Relaxed structures: P4/nmm BiOCl(001) on P21/m Bi2In4S9(100)

4 cells of BiOCl(001) on 1 of Bi2In4S9(100), with [100] along [010]; the film is strained by +4.3% and +0.8% in the plane and −3.3% along its normal. The learned potential PET-MAD placed the film on the substrate, for up to three pairs of terminations. DFT then relaxed up to 6 Å on each side of the interface, with the rest of the substrate held and the rest of the film rigid, and the same atoms of each slab alone.

The interface (32 Bi, 24 Cl, 16 In, 24 O and 36 S atoms), relaxed in r2SCAN+rVV10:
132
Lattice="3.9248 0 0 0 16.2439 0 0 0 60.48" pbc="T T F"
S 2.929 5.551 7.484
S 0.951 9.262 7.823
In 2.913 7.963 8.459
In 0.965 4.949 8.896
S 0.971 2.602 9.601
S 0.975 6.978 10.334
In 2.934 2.28 11.234
S 2.94 15.948 11.212
S 2.946 4.433 12.569
In 0.986 6.021 12.65
Bi 0.983 10.197 12.768
Bi 0.981 15.536 13.022
S 2.943 11.99 13.103
S 0.981 1.847 13.238
S 2.945 7.961 13.153
S 2.944 16.067 15.204
S 0.981 5.819 15.28
S 0.981 9.945 15.336
Bi 2.944 2.405 15.388
Bi 2.944 7.592 15.726
In 2.944 11.81 15.777
S 0.981 13.413 15.884
S 0.981 1.923 17.198
In 0.981 15.569 17.17
S 0.981 7.913 18.347
S 2.944 11.232 18.293
S 2.944 4.731 18.376
S 2.944 15.403 18.812
In 0.981 3.848 19.604
In 0.981 10.101 19.685
In 2.944 6.976 19.847
In 2.944 13.229 19.928
S 0.981 1.673 20.72
S 0.981 5.844 21.239
S 2.944 9.163 21.185
S 0.981 12.346 21.156
S 2.944 15.154 22.334
In 2.944 1.508 22.362
S 2.944 3.663 23.648
In 0.981 5.267 23.755
Bi 0.981 9.485 23.806
Bi 0.981 14.671 24.144
S 2.944 7.131 24.196
S 0.981 1.01 24.328
S 2.944 11.258 24.252
S 2.939 15.196 26.327
S 0.991 5.066 26.449
S 0.981 9.121 26.39
Bi 2.942 1.487 26.562
Bi 2.965 6.854 26.82
In 2.898 11.096 26.786
S 0.949 12.668 26.941
S 0.983 1.06 28.393
In 1.012 14.737 28.374
S 3.009 10.245 29.088
S 2.975 14.369 30.041
In 1.199 8.736 30.297
S 3.195 7.178 30.359
In 3.006 12.037 30.831
S 1.048 10.895 31.884
Cl 2.992 0.841 33.724
Cl 2.987 4.874 33.745
Cl 2.998 13.157 33.678
Cl 2.984 8.852 33.785
Bi 1.022 2.881 35.051
Bi 1.016 6.897 35.064
Bi 1.024 10.966 35.068
Bi 1.021 15.102 35.058
O 1.025 13.039 36.233
O 1.023 0.851 36.262
O 2.987 2.862 36.284
O 1.021 4.879 36.269
O 2.986 6.904 36.302
O 1.02 8.938 36.26
O 2.987 10.988 36.272
O 2.989 15.067 36.284
Bi 2.985 0.851 37.491
Bi 2.983 4.885 37.494
Bi 2.982 8.942 37.486
Bi 2.985 13.037 37.464
Cl 1.025 2.86 38.782
Cl 1.025 6.921 38.782
Cl 1.025 10.982 38.782
Cl 1.025 15.043 38.782
Cl 2.986 0.83 40.866
Cl 2.986 4.891 40.866
Cl 2.986 8.952 40.866
Cl 2.986 13.013 40.866
Bi 1.024 2.86 42.158
Bi 1.024 6.921 42.158
Bi 1.024 10.982 42.158
Bi 1.024 15.043 42.158
O 1.025 0.83 43.366
O 2.986 2.859 43.391
O 1.025 4.891 43.366
O 2.986 6.92 43.391
O 1.025 8.951 43.366
O 2.986 10.981 43.391
O 1.025 13.012 43.366
O 2.986 15.042 43.391
Bi 2.987 0.829 44.599
Bi 2.987 4.89 44.599
Bi 2.987 8.951 44.599
Bi 2.987 13.012 44.599
Cl 1.025 2.86 45.89
Cl 1.025 6.921 45.89
Cl 1.025 10.982 45.89
Cl 1.025 15.043 45.89
Cl 2.986 0.83 47.974
Cl 2.986 4.891 47.974
Cl 2.986 8.952 47.974
Cl 2.986 13.013 47.974
Bi 1.018 2.863 49.276
Bi 1.018 6.924 49.276
Bi 1.018 10.985 49.276
Bi 1.018 15.046 49.276
O 1.019 0.83 50.47
O 2.981 2.865 50.499
O 1.019 4.891 50.47
O 2.981 6.926 50.499
O 1.019 8.952 50.47
O 2.981 10.987 50.499
O 1.019 13.013 50.47
O 2.981 15.048 50.499
Bi 2.976 0.816 51.699
Bi 2.976 4.877 51.699
Bi 2.976 8.938 51.699
Bi 2.976 12.999 51.699
Cl 1.021 2.881 53.034
Cl 1.021 6.942 53.034
Cl 1.021 11.003 53.034
Cl 1.021 15.064 53.034

The strained slab of P4/nmm BiOCl(001) alone (24 Bi, 24 Cl and 24 O atoms), relaxed in r2SCAN+rVV10:
72
Lattice="3.9248 0 0 0 16.2439 0 0 0 33.6" pbc="T T F"
Cl 2.993 0.86 7.141
Cl 2.99 4.922 7.142
Cl 2.987 8.982 7.147
Cl 2.988 13.043 7.146
Bi 1.017 2.794 8.479
Bi 1.016 6.856 8.481
Bi 1.017 10.918 8.481
Bi 1.02 14.979 8.482
O 1.023 0.818 9.68
O 2.985 2.838 9.707
O 1.024 4.875 9.679
O 2.984 6.901 9.71
O 1.022 8.94 9.683
O 2.987 10.962 9.711
O 1.026 13.002 9.681
O 2.988 15.024 9.711
Bi 2.985 0.8 10.906
Bi 2.984 4.859 10.904
Bi 2.984 8.921 10.906
Bi 2.986 12.984 10.906
Cl 1.027 2.849 12.207
Cl 1.027 6.91 12.207
Cl 1.027 10.97 12.207
Cl 1.027 15.031 12.207
Cl 2.988 0.819 14.29
Cl 2.988 4.88 14.29
Cl 2.988 8.941 14.29
Cl 2.988 13.002 14.29
Bi 1.026 2.849 15.583
Bi 1.026 6.91 15.583
Bi 1.026 10.971 15.583
Bi 1.026 15.032 15.583
O 1.027 0.818 16.791
O 2.989 2.848 16.816
O 1.027 4.879 16.791
O 2.989 6.909 16.816
O 1.027 8.94 16.791
O 2.989 10.97 16.816
O 1.027 13.001 16.791
O 2.989 15.031 16.816
Bi 2.989 0.818 18.023
Bi 2.989 4.879 18.023
Bi 2.989 8.94 18.023
Bi 2.989 13.001 18.023
Cl 1.027 2.849 19.315
Cl 1.027 6.91 19.315
Cl 1.027 10.97 19.315
Cl 1.027 15.031 19.315
Cl 2.988 0.819 21.398
Cl 2.988 4.88 21.398
Cl 2.988 8.941 21.398
Cl 2.988 13.002 21.398
Bi 1.02 2.852 22.701
Bi 1.02 6.912 22.701
Bi 1.02 10.973 22.701
Bi 1.02 15.034 22.701
O 1.022 0.819 23.895
O 2.983 2.854 23.924
O 1.022 4.88 23.895
O 2.983 6.915 23.924
O 1.022 8.941 23.895
O 2.983 10.976 23.924
O 1.022 13.002 23.895
O 2.983 15.037 23.924
Bi 2.978 0.805 25.124
Bi 2.978 4.866 25.124
Bi 2.978 8.927 25.124
Bi 2.978 12.988 25.124
Cl 1.023 2.87 26.459
Cl 1.023 6.931 26.459
Cl 1.023 10.992 26.459
Cl 1.023 15.053 26.459
